Relaxed structures from a DFT study of these cases:
- an O vacancy near the interface of amorphous Al2O3 on amorphous InGaZnO4
- an O vacancy with added H near the interface of amorphous Al2O3 on amorphous InGaZnO4

They can include metastable forms and reference structures, such as a clean host or a free molecule. Learned potentials proposed many of the starting structures, and made any amorphous part.

A periodic cell (Al52Ga20HIn20O157Zn20, charge +3), relaxed in HSE06:
270
Lattice="11 0 0 0 11 0 0 0 25.6374" pbc="T T T"
O 7.647 9.47 0.169
O 0.224 9.865 0.245
Ga 8.364 3.775 0.361
In 2.642 3.99 0.546
O 5.72 7.193 0.59
Zn 3.553 0.535 0.694
Zn 7.085 0.22 0.82
In 0.023 6.107 1.042
In 9.426 9.033 1.048
Ga 5.725 5.316 1.12
O 9.062 5.356 1.066
In 3.611 7.545 1.072
O 1.411 7.704 1.069
O 5.957 3.213 1.248
O 3.878 5.431 1.352
O 3.071 2.203 1.632
O 9.156 2.7 1.633
Zn 0.068 2.868 1.603
O 3.337 9.797 1.593
O 0.407 0.928 1.71
Zn 1.461 9.631 1.844
O 1.006 4.489 2.092
O 5.83 0.275 2.37
O 8.755 10.609 2.405
O 9.686 7.535 2.482
Ga 5.824 2.094 2.625
O 6.424 5.598 2.873
Zn 8.49 5.823 2.926
Ga 10.336 0.294 3.054
O 4.318 7.714 3.076
Ga 2.846 2.026 3.439
Zn 8.873 2.869 3.536
O 0.375 9.723 3.467
In 4.261 9.88 3.501
O 1.089 6.708 3.671
O 7.189 2.063 3.854
O 4.597 2.674 3.901
Ga 1.377 4.874 3.934
Ga 10.765 7.957 3.935
Zn 5.007 4.694 3.972
O 2.895 0.358 4.144
In 7.362 10.922 4.169
O 1.569 3.01 4.26
O 9.339 4.57 4.252
Zn 2.907 7.108 4.271
In 6.034 7.35 4.301
O 10.106 1.444 4.465
O 6.012 9.402 4.461
O 3.22 5.166 4.574
O 7.917 6.928 5
Zn 1.578 10.182 5.019
O 2.949 8.835 5.116
Ga 5.705 2.444 5.53
O 6.171 4.246 5.524
O 8.757 10.08 5.479
Zn 0.147 2.966 5.639
O 10.636 8.118 5.725
O 0.879 4.923 5.877
In 8.266 5.032 5.934
O 6.551 0.907 5.964
O 5.033 6.855 6.112
In 2.795 4.109 6.429
In 9.769 0.553 6.465
O 4.145 2.4 6.618
In 8.66 8.254 6.561
Zn 0.278 6.547 6.704
O 0.806 10.753 6.716
In 3.858 8.319 6.926
O 9.755 2.615 7.024
Zn 2.762 0.963 7.078
O 1.513 2.546 7.142
Zn 5.651 5.408 7.337
O 4.142 10.414 7.298
O 9.392 6.332 7.362
O 1.727 7.706 7.598
In 6.349 10.844 7.684
O 7.441 4.435 7.753
O 7.062 8.854 7.801
Ga 0.806 9.316 7.889
O 8.428 0.451 8.127
O 4.002 4.552 8.086
In 8.073 2.568 8.48
Ga 4.401 2.724 8.581
O 10.114 9.08 8.627
O 6.07 1.909 8.68
In 0.224 3.017 8.739
Zn 8.539 5.529 8.977
O 4.188 8.344 9.034
O 3.309 1.182 9.108
O 5.925 6.133 9.231
Ga 3.866 10.241 9.19
O 1.955 9.77 9.337
O 10.917 1.146 9.601
O 9.43 3.813 9.613
Zn 2.213 7.616 9.557
In 6.287 8.156 9.604
O 5.672 10.408 9.818
O 1.632 3.894 9.962
In 9.334 10.925 9.952
Zn 1.627 0.517 10.092
Ga 9.952 7.913 10.105
Ga 4.611 5.308 10.195
O 8.296 7.063 10.206
O 4.466 3.444 10.398
O 0.445 6.932 10.369
Zn 6.122 1.272 10.578
O 8.073 1.512 10.591
O 3.168 6.428 10.74
Ga 2.797 2.997 11.152
O 9.697 9.368 11.285
In 1.118 5.313 11.53
In 9.24 2.872 11.62
O 2.164 1.369 11.698
O 5.399 5.942 11.933
Zn 7.483 6.242 11.879
Ga 4.206 7.55 11.917
O 3.381 9.367 11.875
O 5.884 8.495 11.961
O 10.996 3.609 12.238
O 5.246 1.271 12.287
O 8.19 4.554 12.423
Zn 5.001 10.361 12.412
O 2.695 4.199 12.517
O 10.085 1.107 12.802
Ga 0.925 1.208 13.024
Ga 9.753 8.9 13.059
Zn 4.178 5.026 13.229
O 8.285 7.685 13.239
Ga 2.26 9.079 13.321
O 0.511 8.256 13.424
O 3.276 7.318 13.493
O 0.531 5.589 13.589
Ga 5.863 2.169 13.718
Ga 6.672 8.396 13.73
O 7.694 2.242 13.846
O 1.481 10.69 13.927
Al 0.169 3.926 14.007
Al 7.911 4.022 14.048
O 5.848 4.066 14.029
O 6.225 10.123 14.114
O 1.048 2.424 14.347
O 9.458 9.951 14.536
Al 0.61 6.933 14.613
In 9.277 1.098 14.744
O 9.539 3.694 14.841
O 3.046 9.15 15.145
O 5.868 7.362 15.217
O 3.99 5.649 15.294
Al 3.533 7.429 15.329
O 5.322 1.48 15.379
O 7.591 5.306 15.359
Al 5.712 5.375 15.358
O 10.18 7.236 15.583
Al 1.882 10.369 15.651
Al 6.193 10.933 15.675
O 1.894 6.733 15.774
O 3.095 3.374 15.906
Al 9.824 8.979 15.94
O 0.722 4.224 15.973
Al 1.509 2.446 16.068
Al 2.396 5.008 16.131
O 7.82 0.442 16.216
Al 8.68 6.553 16.206
O 2.306 0.893 16.324
O 8.211 8.29 16.411
Al 4.601 2.729 16.468
O 0.407 9.628 16.458
O 10.598 1.875 16.561
Al 10.061 3.638 16.62
O 5.708 4.126 16.713
O 5.542 9.674 16.757
Al 6.504 8.108 16.887
Al 7.375 4.513 17.118
O 9.207 5.203 17.292
O 3.966 7.585 17.323
O 8.124 2.976 17.412
O 7.009 6.301 17.556
Al 7.913 1.258 17.783
Al 4.211 9.252 17.843
O 2.714 10.055 17.791
O 2.345 5.187 17.947
O 4.343 1.88 17.956
O 1.675 2.496 18.033
Al 2.691 0.96 18.155
Al 0.964 9.503 18.165
O 10.606 3.637 18.435
Al 2.759 6.817 18.409
Al 10.95 1.766 18.495
O 6.524 0.57 18.645
O 1.312 7.799 18.648
O 6.759 8.526 18.679
O 0.865 0.177 18.828
O 9.334 0.905 18.776
O 10.24 9.099 18.841
Al 1.378 4.037 18.934
Al 9.7 5.022 19.131
Al 7.333 6.968 19.218
O 9.049 6.701 19.442
Al 5.157 1.537 19.501
Al 10.734 7.513 19.571
O 4.595 9.336 19.634
Al 6.41 10.015 19.744
Al 9.526 10.437 19.745
O 3.358 0.9 19.919
O 0.219 5.599 19.879
O 3.604 6.639 19.976
O 0.466 2.065 20.266
H 8.844 3.184 20.297
O 6.163 6.184 20.277
O 6.078 2.858 20.476
O 2.188 4.013 20.517
O 8.839 4.134 20.476
O 8.008 10.196 20.513
Al 1.023 0.328 20.671
Al 4.914 7.727 20.729
O 5.601 0.362 20.875
O 2.074 9.852 20.893
Al 3.786 10.49 20.982
Al 6.074 4.58 21.083
Al 3.042 5.421 21.148
O 10.47 10.602 21.19
O 0.154 7.715 21.253
O 6.31 8.649 21.375
Al 1.331 2.795 21.625
Al 0.251 5.891 21.73
O 4.453 4.605 21.819
Al 6.619 1.632 21.889
Al 1.755 8.341 21.873
O 3.688 8.326 21.983
Al 7.571 9.604 22.123
O 1.932 6.328 22.161
O 1.189 0.999 22.319
O 8.295 2.293 22.287
O 0.196 3.975 22.426
Al 8.878 4.164 22.403
O 7.183 4.8 22.464
O 9.673 5.919 22.636
O 3.905 0.021 22.778
O 2.703 2.716 22.866
O 9.057 9.029 22.92
Al 10.493 10.191 22.898
O 6.97 0.07 22.993
Al 4.23 3.453 23.136
O 5.647 2.397 23.187
O 0.89 9.13 23.313
Al 2.545 0.981 23.369
O 5.098 6.481 23.543
Al 9.303 7.378 23.614
Al 4.204 7.936 23.629
Al 6.61 5.76 23.833
Al 5.368 10.865 23.802
Al 8.772 1.743 23.913
O 10.051 0.503 24.111
O 9.341 3.578 24.195
Al 0.159 3.833 24.233
O 7.654 7.146 24.198
O 5.42 9.138 24.216
O 2.861 8.041 24.72
O 2.139 0.447 24.95
O 4.242 3.564 24.865
O 10.393 7.561 24.999
Al 1.083 8.427 24.991
Al 5.805 2.605 25.138
O 1.067 5.045 25.086
O 7.581 1.923 25.216
O 6.77 4.638 25.204
Al 6.613 8.23 25.177
O 5.227 0.816 25.285
O 0.542 2.485 25.263
Al 0.452 0.688 25.504

A periodic cell (Al52Ga20HIn20O157Zn20, charge +1), relaxed in HSE06:
270
Lattice="11 0 0 0 11 0 0 0 25.6374" pbc="T T T"
O 7.56 9.475 0.226
O 0.242 9.896 0.212
Ga 8.286 3.757 0.318
In 2.546 3.952 0.53
O 5.656 7.178 0.597
Zn 6.911 0.242 0.667
Zn 3.529 0.551 0.677
In 9.393 9.069 1.046
Ga 5.657 5.304 1.091
O 8.961 5.328 1.083
In 10.936 6.126 1.149
In 3.55 7.52 1.063
O 1.371 7.705 1.102
O 5.82 3.222 1.183
O 3.808 5.4 1.295
O 3.037 2.203 1.65
O 9.065 2.676 1.609
Zn 10.973 2.87 1.615
O 3.323 9.804 1.575
O 0.37 0.941 1.712
Zn 1.444 9.646 1.809
O 0.91 4.46 2.174
O 5.791 0.286 2.317
O 9.65 7.529 2.511
O 8.788 10.562 2.47
Ga 5.793 2.104 2.576
O 6.362 5.574 2.858
Zn 8.428 5.805 2.942
Ga 10.355 0.279 3.079
O 4.285 7.702 3.062
Ga 2.837 2.016 3.45
Zn 8.845 2.853 3.522
O 0.401 9.716 3.479
In 4.254 9.875 3.461
O 1.061 6.703 3.688
O 7.155 2.047 3.812
O 4.591 2.663 3.89
Ga 10.745 7.966 3.94
Zn 4.989 4.674 3.991
Ga 1.345 4.865 3.968
O 2.895 0.341 4.134
In 7.368 10.905 4.126
O 9.301 4.547 4.256
Zn 2.877 7.109 4.261
In 6.002 7.334 4.285
O 1.624 3.004 4.361
O 6.011 9.389 4.405
O 10.107 1.448 4.472
O 3.205 5.176 4.57
O 7.887 6.9 4.987
Zn 1.596 10.169 5.032
O 2.96 8.822 5.121
Ga 5.7 2.406 5.508
O 6.171 4.208 5.525
O 8.741 10.067 5.485
Zn 0.131 2.96 5.679
O 10.622 8.114 5.732
O 6.57 0.877 5.937
O 0.857 4.917 5.892
In 8.243 5.009 5.946
O 5.051 6.844 6.12
In 2.786 4.054 6.393
In 9.765 0.536 6.466
In 8.643 8.229 6.546
O 4.138 2.337 6.593
Zn 0.277 6.552 6.719
O 0.814 10.742 6.725
In 3.864 8.306 6.926
O 9.739 2.593 7.029
Zn 2.745 0.949 7.115
O 1.498 2.54 7.191
O 4.149 10.403 7.295
Zn 5.638 5.403 7.374
O 9.383 6.319 7.358
O 1.728 7.711 7.612
In 6.373 10.822 7.664
O 7.433 4.434 7.775
O 7.063 8.821 7.797
Ga 0.824 9.325 7.928
O 3.999 4.509 8.015
O 8.445 0.42 8.135
In 8.094 2.554 8.485
O 6.093 1.887 8.648
Ga 4.427 2.725 8.554
O 10.142 9.077 8.671
In 0.256 3.022 8.818
Zn 8.554 5.518 8.998
O 4.202 8.336 9.022
O 3.344 1.179 9.127
Ga 3.892 10.235 9.187
O 5.932 6.121 9.27
O 1.983 9.785 9.357
O 10.971 1.117 9.601
O 9.436 3.79 9.615
Zn 2.27 7.62 9.574
In 6.301 8.147 9.628
O 5.706 10.382 9.787
O 1.705 3.902 9.991
In 9.38 10.907 9.958
Zn 1.677 0.522 10.165
O 8.34 7.055 10.226
Ga 9.996 7.908 10.156
O 4.547 3.439 10.37
Ga 4.711 5.299 10.351
O 0.507 6.944 10.398
Zn 6.15 1.242 10.547
O 8.103 1.477 10.588
O 3.231 6.439 10.765
Ga 2.893 3.02 11.17
O 9.748 9.372 11.323
In 1.259 5.353 11.569
O 2.206 1.428 11.741
In 9.203 2.84 11.686
Zn 7.551 6.253 11.948
O 3.404 9.367 11.869
O 5.458 5.936 12.019
Ga 4.242 7.523 11.988
O 5.912 8.485 11.96
O 5.293 1.22 12.247
O 10.957 3.726 12.151
O 8.15 4.511 12.41
Zn 5.024 10.335 12.404
O 2.869 4.264 12.495
O 10.172 1.159 12.836
Ga 0.997 1.302 13.107
Ga 9.813 8.909 13.109
O 8.321 7.719 13.232
Ga 2.308 9.129 13.348
Zn 4.376 4.896 13.424
O 0.577 8.272 13.427
O 3.291 7.358 13.53
Ga 5.963 2.051 13.701
O 0.66 5.588 13.659
O 7.813 2.196 13.832
Ga 6.713 8.428 13.75
Al 0.036 3.991 13.892
O 1.549 10.765 13.948
O 5.9 3.854 14.027
Al 7.791 4.051 14.07
O 6.27 10.17 14.079
O 1.051 2.635 14.348
Al 0.703 6.971 14.645
O 9.505 9.916 14.595
In 9.326 1.043 14.795
O 9.521 3.883 14.834
O 7.502 5.539 15.098
O 3.121 9.225 15.131
O 5.793 7.585 15.241
Al 3.66 7.504 15.337
O 5.341 1.452 15.38
O 4.155 5.701 15.357
O 10.252 7.236 15.591
Al 1.965 10.437 15.684
Al 6.207 10.933 15.666
Al 5.847 5.675 15.832
O 2.004 6.763 15.773
O 3.104 3.407 15.858
Al 8.711 6.477 16.03
Al 1.434 2.533 16.106
Al 2.515 5.054 16.128
Al 9.861 8.962 16.052
O 7.846 0.298 16.226
O 2.271 1.005 16.317
O 10.564 1.87 16.414
Al 4.624 2.755 16.423
O 0.743 4.263 16.397
O 8.229 8.208 16.384
O 0.481 9.66 16.4
Al 9.897 3.569 16.648
O 5.775 4.093 16.786
O 5.553 9.755 16.788
Al 6.531 8.215 16.896
O 8.121 2.818 17.188
O 9.003 5.148 17.197
O 4.003 7.673 17.305
O 6.69 6.347 17.422
Al 7.35 4.35 17.535
O 2.74 10.165 17.706
Al 7.924 1.17 17.757
Al 4.213 9.325 17.841
O 4.308 1.94 17.938
O 2.634 5.222 17.895
O 1.557 2.527 18.11
Al 1 9.571 18.108
Al 2.658 1.048 18.157
Al 2.784 6.887 18.352
O 10.325 3.48 18.507
Al 1.172 4.306 18.483
O 6.504 0.579 18.643
O 1.412 7.944 18.599
O 10.189 9.059 18.576
O 9.338 0.806 18.741
Al 10.911 1.777 18.688
O 6.741 8.539 18.684
O 0.858 0.177 18.866
O 0.156 5.758 18.857
Al 9.556 5.023 19.15
Al 7.208 6.897 19.128
H 7.602 4.546 19.177
O 8.914 6.745 19.32
Al 10.708 7.428 19.267
Al 5.125 1.538 19.474
O 4.568 9.354 19.633
Al 9.483 10.296 19.648
Al 6.378 10.013 19.771
O 3.361 0.877 19.89
O 3.518 6.719 19.967
O 1.831 4.251 20.303
O 6.018 6.261 20.285
O 0.422 1.891 20.482
O 5.988 2.886 20.455
O 7.987 10.167 20.492
Al 0.941 0.179 20.745
Al 4.864 7.736 20.754
O 2.043 9.748 20.849
O 5.594 0.391 20.872
O 9.694 4.7 20.904
Al 3.732 10.448 20.942
Al 5.93 4.615 21.022
Al 2.87 5.478 21.035
O 0.059 7.471 20.994
O 10.414 10.353 21.096
Al 1.265 3.024 21.449
O 6.233 8.721 21.418
O 4.254 4.565 21.71
Al 6.584 1.674 21.837
Al 0.005 5.782 21.792
Al 1.624 8.177 21.772
O 3.617 8.27 21.987
O 1.782 6.302 22.132
Al 7.577 9.619 22.122
O 8.235 2.356 22.259
O 7.133 4.85 22.35
Al 8.837 4.213 22.39
O 2.619 2.448 22.517
O 0.971 0.424 22.552
O 0.394 4.007 22.607
O 3.854 10.947 22.738
Al 10.571 10.227 22.884
O 6.955 0.1 22.991
Al 4.055 3.337 22.979
O 9.719 5.941 23.047
O 9.027 9.074 22.991
O 5.566 2.425 23.117
Al 2.434 0.83 23.307
O 0.727 8.833 23.267
O 5.033 6.46 23.507
Al 4.134 7.917 23.618
Al 5.326 10.838 23.733
Al 6.565 5.777 23.765
Al 9.257 7.462 23.758
Al 8.694 1.746 23.877
O 9.962 0.529 24.177
O 9.295 3.554 24.197
O 7.568 7.172 24.215
O 5.349 9.131 24.227
Al 0.087 3.916 24.314
O 4.023 3.461 24.722
O 2.814 8.036 24.742
O 2.126 0.517 24.966
Al 5.694 2.651 25.036
Al 1.023 8.378 25.001
O 6.663 4.613 25.123
O 5.176 0.818 25.212
O 7.48 1.968 25.171
O 0.977 5.119 25.209
O 10.249 7.645 25.215
Al 6.539 8.238 25.197
O 0.549 2.553 25.315
Al 0.414 0.728 25.487

A periodic cell (Al52Ga20HIn20O157Zn20, charge +1), relaxed in HSE06:
270
Lattice="11 0 0 0 11 0 0 0 25.6374" pbc="T T T"
O 7.59 9.489 0.239
O 0.262 9.92 0.211
Ga 8.271 3.779 0.33
In 2.553 3.971 0.518
O 5.677 7.188 0.589
Zn 6.939 0.252 0.691
Zn 3.546 0.574 0.686
In 3.576 7.549 1.017
Ga 5.665 5.318 1.088
O 8.964 5.344 1.083
O 1.407 7.721 1.071
In 9.418 9.088 1.061
O 5.861 3.242 1.183
In 10.948 6.149 1.161
O 3.816 5.426 1.262
O 3.06 2.233 1.644
O 9.062 2.691 1.606
Zn 10.968 2.899 1.614
O 3.345 9.812 1.552
O 0.38 0.973 1.714
Zn 1.468 9.655 1.807
O 0.919 4.478 2.17
O 5.802 0.303 2.323
O 9.671 7.541 2.513
O 8.802 10.585 2.471
Ga 5.811 2.121 2.58
O 6.369 5.585 2.855
Zn 8.436 5.818 2.949
O 4.303 7.715 3.038
Ga 10.373 0.296 3.082
Ga 2.849 2.034 3.443
In 4.273 9.883 3.447
Zn 8.855 2.864 3.526
O 0.416 9.727 3.469
O 1.075 6.72 3.666
O 7.17 2.054 3.817
O 4.604 2.675 3.889
Ga 10.76 7.979 3.948
Zn 5.005 4.686 4.002
Ga 1.359 4.881 3.963
O 2.9 0.346 4.096
In 7.382 10.917 4.139
Zn 2.896 7.123 4.235
O 9.31 4.559 4.256
In 6.013 7.346 4.284
O 1.636 3.018 4.354
O 6.027 9.399 4.397
O 10.12 1.463 4.471
O 3.216 5.19 4.56
O 7.899 6.911 4.988
Zn 1.619 10.183 5.026
O 2.978 8.831 5.108
Ga 5.703 2.412 5.516
O 6.183 4.211 5.525
O 8.761 10.074 5.485
Zn 0.134 2.975 5.672
O 10.634 8.121 5.735
O 6.57 0.881 5.941
O 0.866 4.931 5.879
In 8.253 5.019 5.951
O 5.059 6.853 6.115
In 2.792 4.061 6.385
In 9.779 0.547 6.47
O 4.137 2.341 6.589
In 8.656 8.241 6.564
Zn 0.285 6.558 6.725
O 0.83 10.749 6.716
In 3.872 8.314 6.924
O 9.736 2.606 7.018
Zn 2.739 0.959 7.125
O 1.496 2.551 7.178
O 4.146 10.412 7.292
Zn 5.643 5.418 7.382
O 9.393 6.323 7.359
O 1.741 7.715 7.604
In 6.371 10.832 7.677
O 7.435 4.444 7.777
O 7.067 8.83 7.811
Ga 0.831 9.326 7.916
O 4.004 4.515 8.004
O 8.449 0.427 8.126
In 8.092 2.559 8.483
Ga 4.428 2.734 8.554
O 10.143 9.069 8.642
O 6.092 1.897 8.654
In 0.26 3.028 8.811
Zn 8.553 5.522 9.004
O 4.204 8.347 9.02
O 3.335 1.191 9.125
Ga 3.89 10.244 9.185
O 5.931 6.132 9.272
O 1.982 9.789 9.35
O 10.97 1.115 9.577
O 9.442 3.79 9.604
Zn 2.277 7.622 9.571
In 6.301 8.158 9.65
O 5.699 10.405 9.787
In 9.377 10.909 9.95
O 1.705 3.91 9.982
Ga 10.002 7.907 10.138
Zn 1.667 0.516 10.169
O 8.348 7.057 10.223
O 4.543 3.446 10.367
Ga 4.718 5.306 10.359
O 0.514 6.945 10.389
Zn 6.143 1.258 10.573
O 8.099 1.475 10.576
O 3.234 6.443 10.764
Ga 2.884 3.018 11.157
O 9.778 9.378 11.298
In 1.259 5.362 11.579
O 2.2 1.425 11.737
In 9.218 2.836 11.662
O 5.895 8.502 11.939
O 3.386 9.375 11.887
O 5.457 5.939 12.025
Zn 7.564 6.251 11.97
Ga 4.237 7.534 11.989
O 10.968 3.727 12.144
O 5.276 1.243 12.276
O 8.133 4.479 12.364
Zn 4.997 10.353 12.437
O 2.854 4.252 12.488
O 10.174 1.173 12.821
Ga 0.999 1.295 13.11
Ga 9.803 8.905 13.084
O 8.297 7.748 13.185
Zn 4.354 4.897 13.403
Ga 2.284 9.095 13.359
O 3.268 7.343 13.517
O 0.55 8.248 13.453
O 0.659 5.573 13.677
Ga 5.936 2.056 13.754
O 7.786 2.189 13.821
Ga 6.689 8.426 13.756
Al 0.043 3.972 13.888
O 1.528 10.746 13.945
Al 7.819 4.035 14.039
O 5.887 3.878 14.073
O 6.255 10.175 14.085
O 1.057 2.62 14.361
O 9.499 9.937 14.551
Al 0.658 6.945 14.687
In 9.32 1.065 14.779
O 9.53 3.835 14.817
O 7.539 5.542 14.973
O 5.725 7.573 15.168
O 3.089 9.198 15.152
O 4.13 5.656 15.336
Al 3.676 7.472 15.318
O 5.326 1.419 15.425
O 10.187 7.215 15.602
Al 5.859 5.545 15.703
Al 1.915 10.408 15.676
Al 6.22 10.897 15.692
O 1.995 6.744 15.785
O 3.081 3.364 15.907
Al 9.809 8.952 15.989
Al 1.406 2.507 16.134
Al 2.516 5.031 16.141
Al 8.594 6.489 16.081
O 7.858 0.323 16.22
O 8.174 8.259 16.327
O 2.213 0.957 16.357
O 10.539 1.872 16.423
O 0.733 4.247 16.436
O 0.434 9.633 16.406
Al 4.596 2.71 16.484
Al 9.86 3.581 16.655
O 5.749 4.036 16.804
O 5.577 9.706 16.821
Al 6.512 8.081 16.932
O 8.108 2.896 17.162
O 9.013 5.173 17.222
O 6.729 6.274 17.188
O 4.006 7.637 17.31
Al 7.303 4.453 17.573
Al 7.947 1.253 17.712
Al 4.195 9.294 17.811
O 2.709 10.115 17.751
O 2.613 5.211 17.917
O 4.231 1.887 17.995
Al 0.96 9.536 18.11
Al 2.604 0.988 18.199
O 1.537 2.502 18.151
Al 2.768 6.877 18.351
O 10.309 3.473 18.528
Al 1.129 4.304 18.469
O 6.499 0.671 18.574
O 1.377 7.911 18.622
O 10.174 9.052 18.625
O 9.323 0.844 18.747
Al 10.902 1.787 18.724
O 6.839 8.539 18.672
O 0.829 0.144 18.896
O 0.108 5.739 18.892
H 7.651 4.452 19.214
Al 9.49 4.999 19.165
Al 10.668 7.405 19.264
O 8.905 6.743 19.432
Al 5.055 1.503 19.514
Al 6.426 10.13 19.538
O 4.673 9.312 19.586
Al 9.512 10.341 19.645
Al 7.351 7.311 19.83
O 3.311 0.751 19.967
O 3.501 6.753 19.986
O 5.994 6.184 20.181
O 1.809 4.288 20.322
O 7.971 10.189 20.433
O 0.439 1.878 20.516
O 5.931 2.834 20.48
Al 4.924 7.681 20.655
Al 0.995 0.163 20.763
O 5.626 0.307 20.824
O 9.678 4.654 20.933
O 2.015 9.635 20.898
Al 5.91 4.585 20.975
Al 2.86 5.506 21.042
O 10.913 7.442 21.014
Al 3.756 10.266 21.023
O 10.415 10.377 21.118
O 6.664 8.267 21.287
Al 1.28 3.039 21.451
O 4.242 4.57 21.704
Al 6.575 1.625 21.831
Al 10.973 5.743 21.785
Al 1.36 8.184 21.753
O 4.027 8.537 21.918
O 1.79 6.423 22.098
Al 7.617 9.587 22.061
O 8.211 2.341 22.268
O 7.098 4.861 22.325
Al 8.784 4.205 22.395
O 2.624 2.459 22.518
O 1.006 0.394 22.568
O 0.467 4.067 22.619
O 3.875 10.986 22.773
O 6.924 0.029 22.931
Al 10.551 10.276 22.909
Al 4.07 3.331 22.971
O 9.031 9.095 22.998
O 5.567 2.389 23.118
O 9.711 5.943 23.06
Al 2.455 0.853 23.319
O 0.648 8.836 23.281
O 5 6.484 23.484
Al 4.179 7.99 23.572
Al 6.536 5.804 23.744
Al 9.264 7.475 23.767
Al 5.336 10.858 23.763
Al 8.723 1.788 23.889
O 9.974 0.562 24.182
O 9.303 3.573 24.172
O 7.569 7.178 24.208
Al 0.091 3.961 24.312
O 5.393 9.153 24.252
O 4.04 3.468 24.714
O 2.823 8.099 24.666
O 2.14 0.562 24.981
Al 5.708 2.662 25.036
Al 1.03 8.398 24.997
O 6.659 4.627 25.098
O 5.206 0.834 25.24
O 7.495 1.98 25.163
O 0.986 5.154 25.212
O 10.251 7.661 25.231
Al 6.574 8.254 25.209
O 0.545 2.588 25.311
Al 0.433 0.76 25.501
